Relaxed point defects in La2NHCl2 (Ibam)

Each is one defect in a periodic cell, named by the atoms that it adds and removes. Nearby atoms may have rearranged, and its site needn't be the most stable one. Unless it was free, the lattice is the bulk crystal's, which may come from another functional.

One N vacancy (Cl20H10La20N9, charge +3), loosely relaxed in r2SCAN:
59
Lattice="8.6869 -6.9929 2.9649 8.6869 6.9929 2.9649 -2.8956 -6.9929 8.8946" pbc="T T T"
H 2.687 -0.013 1.477
La 7.284 5.521 2.753
Cl 7.382 2.499 2.923
Cl 4.228 -2.587 3.015
La 7.046 -1.282 2.983
La 4.516 1.264 2.976
Cl 7.206 -4.54 3.187
La 1.405 -1.468 3.164
H 6.003 -7.006 4.444
H 2.881 -0.034 4.448
H 8.687 0.009 4.443
N 11.587 0.008 4.406
N 5.787 0.007 4.481
Cl 10.168 -4.543 5.697
La 1.676 -5.74 5.901
Cl -1.265 -4.435 5.921
Cl 13.152 -2.591 5.874
Cl 1.615 -2.513 5.891
La 10.329 -1.278 5.905
La 7.062 1.295 5.936
La 12.863 1.265 5.907
Cl 4.482 -4.437 5.993
Cl 7.392 -2.49 6.013
La 4.553 -1.263 5.973
Cl 9.991 2.505 5.96
La 7.278 -5.5 6.132
N 8.686 -6.976 7.177
N 2.895 -7.051 7.407
H -0.015 -6.952 7.403
H 5.807 -6.953 7.412
H 8.695 -0.003 7.424
N 11.642 -0.023 7.389
N 5.803 0.029 7.504
Cl 15.897 -2.452 8.697
Cl 1.31 -4.431 8.82
Cl 9.959 -2.577 8.822
La 1.628 -8.315 8.886
La 7.397 -8.251 8.86
La 4.116 -5.741 8.912
La 9.977 -5.692 8.864
Cl 7.059 -4.432 8.893
Cl 12.895 -4.437 8.912
Cl 4.183 -2.511 8.923
La 7.086 -1.258 8.921
La 12.847 -1.323 8.892
Cl 4.524 -9.572 8.96
N 8.682 -6.964 10.275
N 2.842 -7.021 10.389
H 5.787 -6.998 10.354
H 11.585 -6.961 10.373
N 5.792 0.016 10.602
La 7.206 -12.497 11.648
Cl 7.091 -9.479 11.77
La 9.928 -8.255 11.809
La 7.422 -5.696 11.843
Cl 10.271 -4.442 11.83
La 13.195 -5.687 11.878
Cl 7.273 -2.457 12.046
H 11.6 -7.027 13.331

One N vacancy (Cl20H10La20N9, charge +1), relaxed in r2SCAN:
59
Lattice="8.6869 -6.9929 2.9649 8.6869 6.9929 2.9649 -2.8956 -6.9929 8.8946" pbc="T T T"
H 2.816 -0.005 1.477
Cl 7.392 2.538 2.946
La 7.361 5.644 2.89
Cl 4.207 -2.56 2.967
La 1.329 -1.348 3.03
La 7.052 -1.283 2.97
La 4.526 1.275 2.964
Cl 7.137 -4.519 3.063
H 5.875 -6.999 4.443
H 2.89 -0.013 4.439
H 8.688 0.003 4.442
N 11.584 0.001 4.429
N 5.792 0.001 4.456
Cl 10.237 -4.521 5.82
La 1.645 -5.719 5.914
Cl -1.294 -4.444 5.919
Cl 4.497 -4.446 5.942
Cl 13.17 -2.562 5.92
Cl 1.601 -2.526 5.906
La 4.537 -1.277 5.941
La 10.325 -1.284 5.914
La 7.056 1.284 5.931
La 12.851 1.276 5.921
Cl 9.982 2.541 5.937
La 7.368 -5.638 5.993
Cl 7.399 -2.539 5.958
N 8.689 -6.985 7.329
H -0.007 -6.972 7.408
N 2.897 -7.008 7.408
H 5.799 -6.975 7.409
N 5.795 0.008 7.439
H 8.692 -0.001 7.412
N 11.601 -0.007 7.399
Cl 15.833 -2.475 8.793
Cl 4.509 -9.553 8.923
La 1.633 -8.281 8.89
La 7.421 -8.264 8.873
La 4.152 -5.72 8.899
La 9.955 -5.707 8.877
Cl 1.297 -4.443 8.871
Cl 7.091 -4.441 8.895
Cl 12.886 -4.437 8.897
Cl 9.976 -2.557 8.858
Cl 4.195 -2.525 8.911
La 7.061 -1.27 8.908
La 12.849 -1.288 8.888
N 8.686 -6.985 10.34
N 2.882 -6.999 10.378
H 5.791 -6.995 10.368
H 11.584 -6.984 10.374
N 5.792 0.009 10.451
La 7.116 -12.631 11.786
Cl 7.083 -9.53 11.822
La 9.944 -8.269 11.839
La 7.424 -5.708 11.848
Cl 10.279 -4.438 11.847
La 13.212 -5.706 11.867
Cl 7.332 -2.475 11.948
H 11.591 -7.006 13.339

One N vacancy (Cl20H10La20N9, charge -1), relaxed in r2SCAN:
59
Lattice="8.6869 -6.9929 2.9649 8.6869 6.9929 2.9649 -2.8956 -6.9929 8.8946" pbc="T T T"
H 2.812 -0.001 1.454
Cl 7.4 2.521 2.928
La 7.368 5.612 2.887
Cl 4.2 -2.577 2.96
La 1.316 -1.386 3.039
La 7.04 -1.278 2.978
La 4.484 1.258 2.957
Cl 7.108 -4.464 3.056
H 2.89 -0.008 4.435
H 8.687 -0.002 4.444
N 11.596 0.005 4.426
H 5.881 -6.988 4.47
N 5.779 0.004 4.457
Cl 10.263 -4.461 5.834
La 1.638 -5.734 5.919
Cl -1.296 -4.401 5.87
Cl 4.5 -4.429 5.942
Cl 13.176 -2.577 5.928
Cl 1.606 -2.541 5.939
La 4.517 -1.283 5.942
La 10.338 -1.278 5.906
La 7.049 1.268 5.937
La 12.893 1.258 5.922
La 7.387 -5.621 5.999
Cl 7.412 -2.527 5.973
Cl 9.973 2.523 5.954
N 8.695 -6.983 7.335
H -0.012 -6.969 7.391
N 2.896 -7.01 7.406
H 5.809 -6.963 7.425
N 5.781 0.01 7.438
H 8.697 -0.008 7.405
N 11.615 -0.008 7.398
La 7.425 -8.263 8.845
Cl 15.803 -2.526 8.784
Cl 4.516 -9.554 8.924
La 1.591 -8.27 8.899
La 4.158 -5.738 8.893
La 9.959 -5.709 8.864
Cl 1.299 -4.426 8.875
Cl 7.087 -4.399 8.939
Cl 12.87 -4.424 8.903
Cl 9.965 -2.556 8.86
Cl 4.192 -2.538 8.879
La 7.059 -1.269 8.934
La 12.887 -1.28 8.876
N 8.702 -6.981 10.34
N 2.868 -7.005 10.378
H 5.782 -7.002 10.381
H 11.584 -6.978 10.372
N 5.785 0.01 10.445
La 7.103 -12.615 11.779
Cl 7.073 -9.52 11.808
La 9.962 -8.279 11.837
La 7.432 -5.723 11.84
Cl 10.295 -4.424 11.841
La 13.211 -5.709 11.88
Cl 7.36 -2.523 11.958
H 11.591 -6.998 13.343

One N vacancy (Cl20H10La20N9, atomic moments summing to 0.5 μB), relaxed in r2SCAN:
59
Lattice="8.6869 -6.9929 2.9649 8.6869 6.9929 2.9649 -2.8956 -6.9929 8.8946" pbc="T T T"
H 2.82 -0.006 1.473
Cl 7.397 2.52 2.94
La 7.385 5.615 2.904
Cl 7.103 -4.471 3.038
Cl 4.202 -2.563 2.963
La 1.302 -1.38 3.021
La 7.044 -1.278 2.969
La 4.507 1.272 2.96
H 5.873 -6.997 4.449
H 2.893 -0.008 4.44
H 8.687 -0.001 4.442
N 11.591 0.002 4.429
N 5.782 0 4.455
Cl 10.272 -4.466 5.848
La 1.639 -5.726 5.917
Cl -1.299 -4.424 5.891
Cl 4.498 -4.441 5.94
Cl 13.174 -2.563 5.926
Cl 1.598 -2.539 5.927
La 4.524 -1.281 5.942
La 10.328 -1.276 5.915
La 7.05 1.274 5.933
La 12.868 1.273 5.922
Cl 9.976 2.523 5.942
La 7.41 -5.612 5.97
Cl 7.404 -2.521 5.962
N 8.693 -6.983 7.327
H -0.005 -6.976 7.403
N 2.895 -7.008 7.407
H 5.799 -6.977 7.414
N 5.787 0.007 7.439
H 8.694 -0.002 7.411
N 11.608 -0.006 7.401
Cl 15.801 -2.518 8.805
Cl 4.511 -9.553 8.925
La 1.615 -8.28 8.892
La 7.427 -8.262 8.854
La 4.158 -5.731 8.895
La 9.954 -5.706 8.862
Cl 1.301 -4.437 8.874
Cl 7.093 -4.423 8.917
Cl 12.877 -4.435 8.901
Cl 9.972 -2.555 8.86
Cl 4.199 -2.537 8.892
La 7.054 -1.271 8.925
La 12.863 -1.287 8.886
N 8.695 -6.984 10.339
N 2.873 -7.001 10.376
H 5.787 -6.997 10.372
H 11.585 -6.985 10.373
N 5.79 0.008 10.453
La 7.084 -12.602 11.799
Cl 7.079 -9.512 11.818
La 9.956 -8.274 11.84
La 7.43 -5.718 11.844
Cl 10.287 -4.437 11.844
La 13.217 -5.707 11.883
Cl 7.363 -2.518 11.936
H 11.587 -6.998 13.34

One N vacancy (Cl20H10La20N9, charge +2, atomic moments summing to 0.4 μB), relaxed in r2SCAN:
59
Lattice="8.6869 -6.9929 2.9649 8.6869 6.9929 2.9649 -2.8956 -6.9929 8.8946" pbc="T T T"
H 2.779 -0.01 1.475
La 7.342 5.604 2.835
Cl 7.393 2.528 2.936
Cl 4.207 -2.57 2.995
La 7.056 -1.287 2.973
La 4.529 1.269 2.967
Cl 7.168 -4.537 3.113
La 1.359 -1.392 3.083
H 5.922 -7.005 4.443
H 2.89 -0.02 4.44
H 8.691 0.003 4.442
N 11.587 0.002 4.419
N 5.797 0.002 4.463
Cl 10.214 -4.538 5.769
La 1.661 -5.729 5.91
Cl -1.274 -4.45 5.943
Cl 13.18 -2.571 5.892
Cl 1.615 -2.516 5.875
La 4.551 -1.275 5.948
La 10.328 -1.283 5.911
La 7.063 1.289 5.927
La 12.856 1.27 5.915
Cl 9.989 2.53 5.945
Cl 4.506 -4.448 5.976
Cl 7.4 -2.529 5.976
La 7.338 -5.596 6.05
N 8.694 -6.985 7.279
H -0.007 -6.972 7.405
N 2.9 -7.028 7.407
H 5.813 -6.972 7.409
H 8.698 -0.003 7.413
N 11.619 -0.015 7.395
N 5.804 0.015 7.458
Cl 1.296 -4.444 8.837
Cl 9.971 -2.566 8.842
Cl 15.862 -2.465 8.76
Cl 4.52 -9.563 8.936
La 1.637 -8.297 8.889
La 7.414 -8.264 8.877
La 4.143 -5.732 8.904
La 9.969 -5.7 8.876
Cl 7.08 -4.447 8.868
Cl 12.892 -4.439 8.9
Cl 4.19 -2.514 8.939
La 7.077 -1.268 8.901
La 12.853 -1.303 8.89
N 8.688 -6.979 10.317
N 2.872 -7.01 10.383
H 5.794 -6.997 10.365
H 11.589 -6.979 10.372
N 5.797 0.009 10.498
La 7.153 -12.59 11.727
Cl 7.092 -9.521 11.803
La 9.94 -8.267 11.831
La 7.428 -5.704 11.847
Cl 10.283 -4.442 11.841
La 13.212 -5.7 11.863
Cl 7.313 -2.467 11.977
H 11.6 -7.014 13.336
